Relaxed surfaces of Bi5Ru2O12 (C2/m)

Miller indices refer to the conventional cell with roughly a = 12.7 Å, b = 6.0 Å, c = 7.4 Å, beta = 107.1°. A slab's termination, or an adsorbate's site, needn't be the most stable one. Unless it was free, the lattice is the bulk crystal's, which may come from another functional.

A (11-2) slab (20 Bi, 48 O and 8 Ru atoms), relaxed in r2SCAN:
76
Lattice="7.0508 0 0 0.0329 12.1688 0 0 0 26.4067" pbc="T T F"
O 6.071 1.498 7.344
O 1.502 2.499 7.283
O 1.789 11.993 7.394
O 5.252 5.839 7.937
Ru 0.5 0.867 8.082
O 2.338 7.627 8.132
Bi 4.884 3.788 8.342
Bi 0.808 6.098 8.381
Bi 4.487 7.715 8.52
Bi 1.226 9.676 8.514
Bi 4.373 12.024 8.521
O 6.581 11.44 8.582
O 2.676 4.53 8.785
Ru 1.647 2.798 9.08
O 6.855 7.909 9.246
O 3.354 10.168 9.185
O 3.398 1.799 9.307
O 6.963 3.849 9.266
O 0.694 1.244 9.865
O 3.979 6.805 10.382
O 4.681 4.031 10.552
O 1.194 5.993 10.56
O 1.107 9.945 10.646
Ru 2.993 5.106 10.725
O 4.723 12.087 10.669
O 2.001 3.411 10.998
Bi 6.72 4.116 11.539
Bi 0.355 7.903 11.527
Bi 3.187 10.357 11.499
Bi 3.673 1.789 11.579
Bi 6.953 12.142 11.723
O 5.159 8.869 12.132
O 2.16 0.184 12.18
O 6.168 1.937 12.295
O 5.877 6.173 12.375
Ru 4.159 7.115 12.375
O 2.502 8.149 12.362
O 3.178 5.423 12.729
O 6.404 11.091 13.68
O 0.028 8.365 14.048
Ru 5.421 9.4 14.034
O 3.704 10.342 14.034
O 3.381 2.409 14.117
O 0.337 4.162 14.229
O 4.422 7.646 14.277
Bi 2.628 4.373 14.686
Bi 5.875 2.557 14.828
Bi 2.828 0.23 14.869
Bi 6.394 6.157 14.909
Bi 2.175 8.612 14.881
O 0.496 0.936 15.412
O 4.857 4.428 15.74
Ru 6.588 11.409 15.684
O 1.423 6.57 15.763
O 1.336 10.521 15.849
O 4.866 0.314 15.856
O 5.601 9.71 16.027
O 1.802 3.103 16.544
O 2.585 0.498 17.142
O 6.149 2.546 17.102
O 6.227 6.346 17.225
O 2.726 8.605 17.164
Ru 0.849 1.548 17.329
O 6.905 11.984 17.624
O 3 5.075 17.828
Bi 5.208 4.49 17.887
Bi 1.304 6.839 17.895
Bi 5.094 8.8 17.889
Bi 1.722 10.416 18.027
Bi 4.663 0.558 18.066
Ru 1.997 3.479 18.327
O 0.191 8.888 18.277
O 4.328 10.676 18.472
O 0.741 4.521 19.017
O 0.995 1.847 19.126
O 3.477 2.847 19.064

A (310) slab (20 Bi, 48 O and 8 Ru atoms), relaxed in r2SCAN:
76
Lattice="7.5619 0 0 -1.9544 10.7998 0 0 0 29.4153" pbc="T T F"
O 2.998 2.569 7.776
O 0.243 2.98 8.338
Ru 1.775 2.233 8.929
O 5.643 5.781 8.944
O 0.363 9.326 9.013
O 3.534 9.609 9.386
O 0.845 0.685 9.45
Bi 5.698 7.966 9.509
Bi 5.509 0.949 9.606
Bi 2.093 8.133 9.561
O 3.363 1.024 9.917
Bi -0.251 4.733 9.902
Bi 3.907 4.9 9.974
O 1.876 3.361 10.357
O 5.533 3.474 10.369
Ru 0.122 10.442 10.506
O -0.186 6.93 10.604
O 4.009 7.12 10.641
O -1.244 9.124 11.377
O 1.4 8.991 11.457
O 5.962 0.899 11.687
O 1.745 0.746 12.158
O -0.321 4.516 12.177
O 3.886 4.697 12.163
Ru -0.016 7.82 12.36
Bi 5.545 3.177 12.689
Bi 1.84 3.018 12.85
O 1.392 6.656 13.007
Bi 3.758 6.901 13.098
Bi 5.493 10.727 13.121
O 5.991 6.95 13.167
Bi 1.809 10.551 13.373
O -0.03 2.089 13.835
Ru -0.13 5.781 13.784
O 3.513 9.124 13.798
O 0.153 9.176 13.829
O 3.443 2.255 14.099
O 1.175 4.406 14.67
O 6.189 4.485 14.724
O 3.921 6.637 15.296
Ru -0.07 3.11 15.611
O -0.17 6.804 15.56
O 5.255 10.516 15.565
O 1.894 10.567 15.596
Bi 3.598 9.14 16.022
O 1.372 1.941 16.227
Bi 3.605 1.991 16.297
Bi -0.085 8.965 16.274
O 5.971 2.236 16.388
Bi 5.524 5.875 16.545
Bi 1.82 5.714 16.706
Ru -0.183 1.072 17.034
O 3.475 4.194 17.232
O 0.123 4.375 17.218
O 5.617 8.145 17.237
O 1.403 7.993 17.706
O 4.008 10.701 17.937
O -0.91 10.567 18.017
O 3.354 1.772 18.754
O -0.013 1.962 18.79
Ru 5.285 9.249 18.889
O 1.83 5.418 19.025
O 5.488 5.531 19.037
Bi 3.457 3.992 19.421
Bi 0.053 4.158 19.493
O 4 7.867 19.477
Bi 5.269 0.759 19.834
Bi 1.854 7.943 19.787
Bi 1.665 0.926 19.886
O -1.044 8.207 19.944
O 1.874 10.084 20.008
O 1.719 3.111 20.45
O 5.044 10.365 20.382
Ru 5.591 6.658 20.467
O -0.439 5.913 21.057
O 4.368 6.324 21.62

A (31-1) slab (40 Bi, 96 O and 16 Ru atoms), relaxed in r2SCAN:
152
Lattice="10.9752 0 0 1.3701 14.7498 0 0 0 28.9244" pbc="T T F"
O 9.964 3.57 7.034
O 5.162 10.945 7.034
O 5.911 6.277 8.315
O 12.084 13.652 8.315
Ru 10.308 3.187 8.63
Bi 4.786 4.387 8.595
Ru 5.506 10.562 8.63
Bi 10.959 11.762 8.595
Bi 8.053 5.76 8.665
Bi 3.25 13.135 8.665
O 8.84 1.879 9.017
O 0.839 4.307 9.044
O 4.038 9.254 9.017
O 7.012 11.681 9.044
O 0.461 1.804 9.088
O 6.844 3.953 9.068
O 6.634 9.179 9.088
O 2.041 11.328 9.068
O 10.156 7.146 9.306
O 5.353 14.521 9.306
Bi 1.204 6.373 9.44
Bi 7.377 13.748 9.44
O 3.752 5.811 9.822
O 9.924 13.186 9.822
Bi 10.117 0.166 10.012
O 9.271 4.126 9.976
Bi 5.314 7.541 10.012
O 4.468 11.501 9.976
Bi 2.911 1.36 10.245
Bi 9.084 8.735 10.245
Ru 7.772 2.768 10.421
O 4.51 3.246 10.444
O 7.65 6.906 10.43
Ru 2.97 10.143 10.421
O 10.682 10.621 10.444
O 2.848 14.281 10.43
O 6.56 1.257 10.485
O 1.757 8.632 10.485
O 1.277 5.791 11.486
O 7.45 13.166 11.486
O 9.08 2.023 11.755
Ru 5.753 2.391 11.808
O 6.964 3.905 11.83
O 4.277 9.398 11.755
Ru 0.95 9.766 11.808
O 2.161 11.279 11.83
Bi 10.855 3.53 12.007
Bi 3.545 4.966 12.037
Bi 6.052 10.905 12.007
Bi 9.718 12.341 12.037
O 4.145 1.057 12.098
O 10.318 8.432 12.098
O 2.115 2.828 12.225
O 8.288 10.203 12.224
O 5.328 6.363 12.495
O 11.501 13.737 12.495
Bi 7.429 5.919 12.829
Bi 2.626 13.294 12.829
O 10 5.072 13.22
O 5.198 12.447 13.221
O 4.609 3.288 13.266
O 10.781 10.663 13.266
O 6.708 1.523 13.351
O 1.906 8.898 13.351
Bi 11.591 6.743 13.474
Bi 6.788 14.118 13.474
Ru 3.117 2.007 13.624
Ru 9.29 9.382 13.624
Bi 8.883 0.866 13.683
Bi 4.081 8.241 13.683
O 1.748 0.573 13.901
O 10.644 2.438 13.95
O 7.921 7.948 13.901
O 5.841 9.813 13.949
O 2.723 5.981 14.045
O 8.895 13.356 14.045
O 7.443 5.036 14.879
O 2.64 12.412 14.879
O 4.324 1.204 14.975
O 2.245 3.069 15.024
O 10.497 8.58 14.975
O 8.417 10.444 15.024
Bi 6.084 2.776 15.241
Bi 1.282 10.151 15.241
Ru 0.876 1.636 15.3
Ru 7.048 9.011 15.3
Bi 9.55 4.275 15.45
Bi 4.747 11.649 15.451
O 8.26 2.119 15.574
O 3.457 9.495 15.574
O 10.359 0.355 15.659
O 11.14 5.945 15.704
O 5.557 7.73 15.659
O 6.338 13.32 15.704
Bi 2.737 5.099 16.095
Bi 8.909 12.473 16.095
O 4.837 4.655 16.429
O 11.01 12.029 16.429
O 1.877 0.814 16.7
O 8.05 8.19 16.7
O 10.823 2.585 16.826
O 6.02 9.96 16.826
Bi 4.113 0.112 16.917
Bi 6.62 6.051 16.888
Bi 10.286 7.487 16.917
Bi 1.818 13.426 16.888
Ru 9.215 1.252 17.117
O 3.201 7.113 17.095
Ru 4.412 8.627 17.117
O 9.374 14.488 17.095
O 5.888 1.62 17.17
O 1.086 8.994 17.17
O 8.888 5.226 17.439
O 4.086 12.601 17.439
O 8.408 2.385 18.44
O 3.605 9.76 18.439
O 10.458 0.396 18.48
Ru 7.196 0.874 18.503
O 2.515 4.112 18.494
O 5.656 7.771 18.48
Ru 2.393 8.249 18.503
O 8.688 11.487 18.494
Bi 1.081 2.282 18.68
Bi 7.254 9.657 18.68
Bi 4.851 3.476 18.913
O 0.895 6.891 18.949
Bi 11.024 10.851 18.913
O 7.067 14.266 18.949
O 6.414 5.206 19.103
O 1.611 12.581 19.103
Bi 8.961 4.644 19.484
Bi 4.159 12.019 19.484
O 10.985 3.871 19.619
O 6.182 11.246 19.619
O 3.532 1.838 19.837
O 9.704 9.213 19.836
O 6.127 1.764 19.908
O 9.326 6.711 19.881
O 3.321 7.065 19.856
O 1.325 9.139 19.908
O 4.524 14.086 19.881
O 9.494 14.44 19.856
Ru 4.66 0.455 20.295
Bi 2.112 5.257 20.259
Bi 5.379 6.631 20.329
Ru 10.832 7.83 20.294
Bi 8.285 12.632 20.259
Bi 11.552 14.006 20.329
O 4.254 4.74 20.609
O 10.427 12.115 20.609
O 5.004 0.073 21.891
O 11.176 7.448 21.891

A (001) slab (20 Bi, 48 O and 8 Ru atoms, net moment 0.8 μB), relaxed in r2SCAN with the first 32 atoms held:
76
Lattice="7.0508 0 0 -2.0594 10.7803 0 0 0 27.6511" pbc="T T F"
Bi 3.815 1.498 11.109
Bi -0.741 6.889 11.109
O 6.06 2.103 11.574
O 0.246 4.792 11.584
O 1.505 7.493 11.574
O 2.741 10.182 11.584
Bi 0 0 12.164
Bi 2.496 5.39 12.164
O 2.25 0.598 12.744
O 4.746 5.988 12.744
O 3.486 3.287 12.755
O -1.069 8.677 12.755
Bi 5.732 3.892 13.22
Bi 1.177 9.282 13.22
O 6.421 0.294 14.431
O 1.866 5.684 14.431
Bi 2.807 1.974 14.54
O 0.569 3.011 14.549
Bi 5.302 7.364 14.54
O 3.065 8.401 14.549
O 4.966 2.62 15.136
O -0.845 5.29 15.117
O 0.411 8.01 15.136
O 1.65 10.68 15.117
Ru 6.592 1.758 15.768
Ru 0.862 4.603 15.762
Ru 2.037 7.148 15.768
Ru 3.358 9.993 15.762
O 1.249 1.071 16.412
O 2.488 3.742 16.394
O 3.744 6.461 16.412
O 4.984 9.132 16.394
O -0.74 10.165 7.242
O 3.79 4.791 7.343
O 2.479 2.108 7.391
O 4.989 7.525 7.399
Bi 4.914 0.974 7.565
Bi 0.387 6.386 7.564
O -0.154 1.6 8.247
O 1.142 4.446 8.211
O 2.349 7.039 8.224
O 3.672 9.861 8.26
Ru 1.562 0.794 8.546
Ru 2.862 3.599 8.511
Ru 4.104 6.269 8.523
Ru -1.647 9.071 8.547
O 3.413 0.16 9.006
O 4.569 2.634 8.995
O 5.942 5.59 9.013
O 0.028 8.07 9.007
Bi -0.298 3.412 9.714
Bi 2.201 8.797 9.726
O 1.894 2.406 9.818
O 4.392 7.772 9.825
O 3.337 4.999 9.886
O -1.198 10.382 9.978
Bi 4.616 4.405 16.902
Bi 0.061 9.795 16.902
O -0.15 3.34 17.003
O 2.344 8.728 17.003
O 5.522 0.698 17.152
O 0.967 6.088 17.151
Bi 1.701 2.479 18.321
Bi 4.196 7.869 18.32
O 3.964 3.204 18.85
O -0.591 8.594 18.849
O 2.629 0.295 18.86
O 5.124 5.686 18.861
Bi 5.193 0.854 19.248
Bi 0.637 6.244 19.247
O 0.202 1.365 19.694
O 1.571 4.349 19.704
O 2.697 6.755 19.694
O 4.067 9.739 19.703
Bi 3.672 4.842 20.223
Bi -0.883 10.232 20.223

A (100) slab (20 Bi, 48 O and 8 Ru atoms), relaxed in r2SCAN:
76
Lattice="7.5619 0 0 -0.0035 11.8797 0 0 0 25.3033" pbc="T T F"
Bi 1.889 2.969 7.355
Bi 1.887 8.909 7.355
Bi 6.013 2.972 7.508
Bi 6.011 8.912 7.508
O 3.538 1.525 7.633
O 3.536 4.417 7.636
O 3.536 7.465 7.633
O 3.534 10.357 7.636
O 7.556 1.607 7.996
O 7.554 4.337 7.998
O 7.554 7.547 7.996
O 7.553 10.277 7.998
O 5.109 0.003 9.411
O 5.062 2.973 9.429
O 5.107 5.943 9.411
O 5.06 8.913 9.429
Ru 3.702 1.38 9.504
O 2.365 2.97 9.517
Ru 3.702 4.566 9.504
Ru 3.7 7.32 9.504
O 2.363 8.91 9.517
Ru 3.7 10.506 9.504
O 2.297 0.002 9.648
Bi 7.548 0.003 9.567
O 2.295 5.941 9.648
Bi 7.546 5.942 9.567
O 3.819 1.505 11.448
O 3.831 4.442 11.449
O 3.818 7.445 11.448
O 3.829 10.382 11.449
O 0.07 1.492 11.598
O 0.065 4.453 11.598
O 0.068 7.432 11.598
O 0.063 10.393 11.598
Bi 5.682 2.976 11.983
Bi 5.681 8.915 11.983
Bi 1.727 2.971 12.054
Bi 1.726 8.911 12.054
Bi 3.882 0.006 13.25
Bi 3.88 5.946 13.25
Bi 7.489 0.001 13.32
Bi 7.487 5.941 13.32
O 5.539 1.484 13.705
O 5.543 4.464 13.705
O 5.537 7.424 13.705
O 5.541 10.404 13.705
O 1.79 1.472 13.855
O 1.777 4.474 13.854
O 1.788 7.412 13.855
O 1.775 10.414 13.854
O 3.313 2.975 15.656
Bi 5.623 2.974 15.736
O 3.311 8.915 15.656
Bi 5.622 8.914 15.736
O 3.244 0.007 15.786
Ru 1.908 1.597 15.799
Ru 1.906 4.351 15.8
O 3.243 5.946 15.786
Ru 1.906 7.537 15.799
Ru 1.904 10.29 15.799
O 0.548 0.004 15.874
O 0.5 2.974 15.892
O 0.546 5.944 15.874
O 0.498 8.914 15.892
O 5.615 1.37 17.307
O 5.615 4.579 17.305
O 5.613 7.31 17.307
O 5.613 10.519 17.305
O 2.071 1.452 17.67
O 2.072 4.5 17.668
O 2.07 7.392 17.67
O 2.07 10.44 17.668
Bi 7.158 0.004 17.795
Bi 7.156 5.944 17.795
Bi 3.72 0.008 17.949
Bi 3.719 5.947 17.949

A (13-2) slab (30 Bi, 72 O and 12 Ru atoms), relaxed in r2SCAN:
114
Lattice="8.7972 0 0 -0.8784 17.7393 0 0 0 26.7365" pbc="T T F"
O 4.837 2.091 6.945
O 7.231 3.733 7.124
Bi -0.781 17.703 7.475
Ru 6.113 2.654 7.924
O 7.29 1.167 8.277
O 7.395 16.158 8.634
O 1.553 0.735 8.673
Bi 0.418 4.966 8.957
Bi 3.486 8.279 9.097
Bi -0.241 14.039 9.194
O 1.662 15.289 9.19
Bi 2.804 17.295 9.181
O 1.648 6.982 9.288
O 5.663 3.423 9.546
O 4.495 6.543 9.545
O 2.139 4.007 9.603
O 1.634 12.791 9.566
O 4.148 15.565 9.693
Ru 2.954 14.072 9.989
Ru 6.854 1.916 10.108
O 8.416 3.253 10.068
O 4.382 12.783 10.133
O 5.442 0.48 10.315
O 5.019 9.125 10.398
O 7.946 12.265 10.454
Bi 1.399 2.017 10.605
Bi 6.497 7.502 10.749
O -0.213 8.67 10.684
Bi 6.084 16.273 10.678
Bi 3.921 4.841 10.832
O -0.175 5.927 10.829
Bi 0.819 10.852 10.758
O 8.183 0.687 10.931
O 2.468 8.802 10.987
Ru 1.094 7.39 11.084
O -0.702 14.889 11.09
O 2.049 17.612 11.122
O 2.528 14.394 11.76
O 2.473 6.111 11.874
O 5.82 5.723 11.968
O 2.716 11.497 11.979
Ru 4.009 13.057 11.972
O 6.525 2.314 12.071
O 5.501 14.434 12.055
O 3.208 2.78 12.231
Bi 4.112 9.684 12.398
Bi 7.357 13.155 12.418
Bi 4.502 0.923 12.469
Bi 7.735 4.348 12.528
O 0.373 2.428 12.826
O 6.414 8.347 12.763
O 0.086 10.82 12.777
O 5.353 11.796 12.752
Bi 0.973 16.049 12.774
O 5.732 17.237 12.841
Ru 7.855 0.992 12.908
O 0.686 7.603 13.008
O -0.4 17.544 13.731
Ru 2.105 6.413 13.831
O 0.788 4.978 13.914
O 3.352 7.906 13.897
Bi 8.109 9.096 13.966
O 3.729 13.349 13.988
O 0.198 14.324 13.962
O 2.667 16.795 13.979
Bi 2.228 3.055 14.213
Bi 5.458 6.483 14.269
Bi 1.724 11.989 14.322
Bi 4.969 15.46 14.341
O 6.754 4.624 14.509
O 3.435 5.09 14.668
O 3.581 10.71 14.684
O 4.136 1.683 14.774
Ru 5.072 12.087 14.767
O 6.366 13.647 14.76
O 7.487 1.293 14.866
O 6.552 10.749 14.98
O 7.033 7.532 15.619
O 0.983 10.256 15.648
Ru 0.069 0.014 15.655
O 1.776 6.718 15.808
O 6.614 16.342 15.753
O 1.338 1.477 15.911
Bi 6.04 2.564 15.908
Bi -0.535 14.292 15.982
Bi 2.584 17.641 15.992
Bi -0.236 5.388 16.134
Bi 2.999 8.869 16.062
O 0.497 16.474 16.055
O 1.136 12.879 16.286
O 4.063 16.019 16.342
O 4.514 6.929 16.426
Ru 3.106 5.489 16.631
O 4.7 12.362 16.606
O 1.545 4.15 16.67
Ru 6.128 11.072 16.75
O 4.933 9.58 17.047
O 7.821 3.397 17.136
O 5.465 0.862 17.194
O 4.302 3.985 17.193
O 7.448 12.353 17.174
O 8.312 0.422 17.451
O 7.419 9.855 17.55
Bi 0.525 11.106 17.545
Bi 6.277 7.849 17.559
Bi 5.596 16.865 17.643
Bi 0.744 2.439 17.782
O 8.407 6.671 18.067
O 1.688 8.985 18.105
O 2.667 6.235 18.463
Ru 3.849 4.753 18.815
Bi 1.065 7.443 19.265
O 2.736 3.67 19.615
O 5.125 5.32 19.792

A (132) slab (40 Bi, 96 O and 16 Ru atoms), relaxed in r2SCAN:
152
Lattice="11.679 0 0 -1.8692 13.9225 0 0 0 29.9319" pbc="T T F"
O 6.411 9.542 7.035
O 8.896 4.973 7.914
O 4.835 11.803 7.86
Bi 7.28 6.559 8.183
Ru 5.401 10.22 8.243
O 5.945 5.047 8.493
O 3.996 9.096 8.606
Bi 0.009 11.175 8.55
Bi 6.051 2.865 9.083
O 10.657 3.326 9.107
O 9.947 10.284 9.236
O -0.794 13.172 9.316
O 0.718 9.283 9.361
Ru 9.386 4.487 9.615
Bi 11.046 1.003 9.668
Bi 10.53 8.175 9.845
O 6.41 10.382 9.816
O 6.057 7.479 9.884
O 6.495 0.931 10.047
O 8.404 6.267 10.013
O 7.896 3.419 10.088
Bi 4.171 5.855 10.123
Bi 3.336 13.121 10.146
O 7.926 13.276 10.188
Ru 4.918 9.134 10.349
O 1.079 11.72 10.394
O 3.449 0.442 10.55
O 4.819 3.643 10.596
Bi 8.439 11.277 10.916
O 3.85 10.729 11.003
Ru 0.059 13.285 11.019
O 2.379 4.966 11.098
O 3.45 7.94 11.079
O 0.811 0.963 11.321
O 9.798 1.809 11.333
Bi 2.657 2.774 11.383
O 10.312 4.695 11.38
O 9.176 8.687 11.441
Bi 1.688 9.604 11.355
O 0.199 7.712 11.555
Bi 8.193 0.243 11.702
Bi 7.38 7.173 11.751
O -1.373 12.126 11.781
Ru 8.859 3.542 11.89
O 5.06 6.074 12.12
O 5.533 8.906 12.223
O 3.952 13.127 12.177
Bi 0.781 5.677 12.482
O 7.786 5.084 12.577
O 7.026 11.98 12.558
O 7.44 2.35 12.679
O 0.767 13.186 12.874
Ru 4.106 7.7 12.981
Bi 4.683 11.056 13.031
O 3.842 2.514 13.144
O 1.23 3.29 13.095
Bi 5.646 4.061 13.105
O 0.392 10.376 13.166
Bi 11.304 1.677 13.46
O 3.201 9.354 13.493
O 2.537 6.576 13.564
Bi 10.324 8.565 13.562
Ru -0.644 11.924 13.633
O 9.565 3.292 13.785
O 9.036 0.579 13.88
Bi 4.478 0.015 13.963
O -1.68 13.462 14.241
O 8.414 7.667 14.32
O -0.617 6.441 14.375
O 9.57 10.693 14.357
Ru 8.073 2.105 14.57
O 4.935 7.482 14.733
O 3.108 11.931 14.653
Bi 7.771 12.278 14.708
O 4.423 4.77 14.892
Bi 8.933 5.489 14.88
O 7.032 3.741 15.039
Bi 2.522 3.02 15.051
O 6.519 1.028 15.198
Bi 1.814 10.154 15.222
O 6.477 10.502 15.278
Ru 3.382 6.404 15.36
O 3.04 0.843 15.611
O 0.394 2.068 15.556
O 0.015 11.739 15.572
O -0.413 8.97 15.688
Bi 6.977 8.494 15.967
O 1.89 5.218 16.145
O 2.418 7.931 16.05
Ru 10.229 10.508 16.297
O 8.919 1.932 16.366
O 6.384 13.078 16.437
Bi -0.739 13.867 16.368
Bi 0.151 6.833 16.469
Bi 5.809 4.448 16.825
O 10.223 5.22 16.835
O 7.612 5.997 16.786
O 9.192 12.055 16.762
Ru 7.349 0.81 16.949
Bi 4.904 11.376 16.899
O 8.819 9.244 17.056
O 4.014 6.159 17.251
Bi 10.673 2.834 17.448
O 3.668 3.425 17.352
O 2.557 10.452 17.373
O 4.053 13.526 17.707
O 6.396 2.436 17.81
O 5.633 9.305 17.754
Ru 2.596 4.968 18.04
O -0.72 10.305 18.149
Bi 4.075 1.336 18.179
Bi 3.261 8.266 18.228
O 11.256 0.798 18.375
O 1.143 3.815 18.55
Bi 8.797 5.736 18.547
O 0.41 13.746 18.489
O 1.657 6.7 18.598
O 10.643 7.546 18.61
Bi 7.897 12.828 18.575
O 9.075 3.544 18.832
O 8.005 0.57 18.851
Ru 9.526 9.147 18.911
O 5.737 11.703 18.927
Bi 1.146 11.154 19.014
O 6.637 4.867 19.335
O 8.005 8.068 19.381
O 8.507 10.713 19.535
Ru 4.668 13.298 19.581
O 1.66 9.156 19.742
Bi 7.283 2.654 19.808
O 3.56 5.089 19.841
Bi 6.249 9.312 19.785
O 3.051 2.243 19.918
O 4.959 7.578 19.883
O 5.397 1.031 20.046
Bi 0.925 0.336 20.085
O 3.177 12.049 20.113
Ru 2.069 4.022 20.315
Bi 0.409 7.507 20.262
O 10.379 9.261 20.614
O 8.867 13.149 20.569
O -0.363 12.149 20.694
O 0.799 5.184 20.823
Bi 5.403 5.645 20.847
O 5.589 13.336 21.324
O 5.511 3.462 21.437
Bi 9.575 11.258 21.38
Bi 4.175 1.951 21.747
Ru 4.184 12.212 21.687
O 2.561 3.538 22.016
O 4.75 10.629 22.069
O 3.174 12.888 22.895

A (021) slab (40 Bi, 96 O and 16 Ru atoms), relaxed in r2SCAN:
152
Lattice="11.679 0 0 4.2901 17.0707 0 0 0 25.9596" pbc="T T F"
O 4.438 0.793 6.929
O 6.103 9.468 6.876
O 2.635 3.182 7.006
O 4.506 11.838 7.147
Bi 0.025 0.045 7.637
Ru 3.543 1.975 7.831
Ru 5.084 10.41 7.898
Bi 9.447 3.238 8.013
Bi 11.729 11.793 8.179
O 1.85 0.753 8.359
O 8.758 5.268 8.458
Bi 7.108 6.953 8.557
O 3.757 9.367 8.6
Bi 9.437 15.456 8.603
O 9.851 11.117 8.711
O 11.032 13.838 8.709
O 10.427 1.215 8.842
O 3.171 5.711 8.774
O 4.403 15.449 8.764
O 7.792 2.5 8.958
Bi 1.308 4.943 9.185
O 8.071 14.049 9.243
O 12.27 9.987 9.302
O 6.229 10.892 9.315
O 5.974 5.43 9.411
O 4.347 2.364 9.469
Bi 14.892 13.74 9.517
O 11.111 6.528 9.56
O 10.495 3.846 9.779
Bi 10.432 8.904 9.821
O 13.207 15.053 9.846
Bi 8.317 0.216 9.978
O 5.917 8.109 9.97
O 8.091 16.639 10.027
Ru 2.736 1.307 10.051
O 12.793 12.439 10.069
Ru 9.635 5.587 10.185
O 8.517 7.184 10.197
Ru 4.82 9.803 10.234
Bi 8.405 11.916 10.184
O 1.681 2.99 10.284
Bi 6.438 3.484 10.414
Bi 4.191 6.417 10.46
O 10.632 15.768 10.457
O 3.742 11.466 10.561
Ru 11.687 14.023 10.577
Bi 6.475 15.056 10.574
O 1.258 0.324 11.003
Bi 11.206 1.99 11.14
O 10.117 12.944 11.115
O 8.171 4.572 11.202
O 1.73 5.608 11.212
Bi 13.364 10.556 11.168
O 3.522 8.801 11.278
O 9.116 10.005 11.284
O 4.02 14.192 11.412
O 7.005 1.205 11.49
O 9.658 0.375 11.631
O 11.534 8.671 11.707
O 4.567 4.612 11.782
O 7.027 13.208 11.836
O 3.332 1.561 11.944
O 10.274 5.801 12.042
O 5.616 9.977 12.125
Bi 9.519 16.86 12.077
Bi 7.294 8.284 12.155
Bi 2.617 3.788 12.443
O 12.518 14.356 12.357
Bi 4.829 12.23 12.612
O 7.202 15.875 12.566
O 11.937 11.52 12.661
Bi 12.16 6.841 12.801
Ru 10.985 13.292 12.824
Ru 1.918 0.458 12.917
O 10.004 3.128 12.857
O 5.329 7.356 12.877
O 0.816 2.03 13.112
Ru 8.902 4.7 13.052
Ru 4.126 8.938 13.146
O 9.781 14.873 13.093
Bi 14.629 15.388 13.17
O 3.174 10.71 13.309
O 7.909 6.354 13.404
Bi 10.281 9.999 13.358
Bi 8.203 1.371 13.527
O 2.592 7.873 13.613
O 9.494 12.252 13.845
Bi 7.817 13.945 13.815
Bi 5.591 5.369 13.893
O 4.836 16.428 13.928
O 7.489 3.598 14.026
O 8.084 9.021 14.134
O 6.253 0.547 14.188
O 12.841 4.784 14.339
O 3.577 13.559 14.263
O 3.816 3.953 14.48
O 11.089 8.037 14.559
O 5.995 12.224 14.686
O 11.588 13.428 14.692
O 2.65 0.587 14.767
Bi 11.293 3.169 14.83
Bi 13.425 11.674 14.802
O 13.379 16.622 14.759
O 4.994 9.286 14.855
O 9.562 4.834 14.967
Bi 8.636 7.174 15.396
Ru 3.423 8.207 15.393
O 11.369 10.764 15.409
O 4.478 6.461 15.513
Bi 10.92 15.813 15.51
Bi 4.382 1.675 15.556
O 9.14 2.17 15.687
Ru 10.291 12.427 15.736
Bi 6.706 10.314 15.786
O 6.593 15.045 15.772
Ru 5.475 16.642 15.784
Ru 8.084 3.852 15.919
O 7.019 5.591 15.942
O 13.996 9.791 15.901
Bi 2.503 4.943 15.992
O 9.193 14.12 15.999
O 1.904 7.177 16.123
Bi 4.678 13.325 16.15
O 12.003 1.313 16.19
O 3.999 15.701 16.41
O 6.474 2.794 16.501
Bi 11.897 8.489 16.453
O 9.136 16.8 16.559
O 7.039 8.18 16.727
O 8.882 11.337 16.656
O 14.52 12.243 16.668
Bi 9.512 0.217 16.785
O 3.028 2.659 17.012
O 12.071 3.943 17.128
O 10.708 6.78 17.206
O 11.938 16.522 17.196
O 4.078 8.392 17.261
O 5.26 11.112 17.259
Bi 5.673 6.774 17.367
O 11.353 12.863 17.37
Bi 8.002 15.276 17.412
O 6.352 16.961 17.512
O 8.97 4.408 17.611
Bi 3.382 10.437 17.791
Bi 1.372 1.921 17.956
Ru 7.278 3.184 18.139
Ru 10.027 11.819 18.072
Bi 10.795 5.113 18.333
O 10.604 10.392 18.824
O 8.187 1.978 18.963
O 6.381 4.365 19.041
O 9.007 12.761 19.094
